Relaxed structures: I4/mmm Ba2ZrS4(001) on P42/mnm SnO2(100)

2 cells of Ba2ZrS4(001) on 3 of SnO2(100), with [010] along [010]; the film is strained by −3.0% and −4.2% in the plane and +2.1% along its normal. The learned potential PET-MAD placed the film on the substrate, for up to three pairs of terminations. DFT then relaxed up to 6 Å on each side of the interface, with the rest of the substrate held and the rest of the film rigid, and the same atoms of each slab alone.

The strained slab of I4/mmm Ba2ZrS4(001) alone (12 Ba, 24 S and 6 Zr atoms), relaxed in r2SCAN+rVV10:
42
Lattice="0 4.7519 0 -9.6145 0 0 0 0 34.56" pbc="T T F"
S -8.813 1.002 6.604
S -4.005 1.002 6.604
Ba -6.406 3.379 6.985
Ba -1.599 3.379 6.985
Zr -8.814 1.002 9.188
S -6.408 1.004 9.235
Zr -4.006 1.002 9.188
S -1.601 1.004 9.235
S -8.804 3.378 9.245
S -3.997 3.378 9.245
Ba -6.406 3.38 11.555
Ba -1.599 3.38 11.555
S -8.813 1.004 11.858
S -4.005 1.004 11.858
S -6.409 3.38 14.657
S -1.602 3.38 14.657
Ba -8.81 1.004 14.961
Ba -4.003 1.004 14.961
S -6.398 1.004 17.28
S -1.591 1.004 17.28
S -8.813 3.382 17.283
Zr -6.41 3.379 17.284
S -4.006 3.382 17.283
Zr -1.603 3.379 17.284
Ba -8.81 1.004 19.604
Ba -4.003 1.004 19.604
S -6.409 3.38 19.908
S -1.602 3.38 19.908
S -8.813 1.004 22.706
S -4.006 1.004 22.706
Ba -6.406 3.38 23.01
Ba -1.599 3.38 23.01
S -6.41 1 25.328
S -1.603 1 25.328
S -8.811 3.375 25.316
S -4.003 3.375 25.316
Zr -8.813 0.998 25.36
Zr -4.006 0.998 25.36
Ba -6.405 3.377 27.552
Ba -1.598 3.377 27.552
S -8.812 1.001 27.944
S -4.005 1.001 27.944
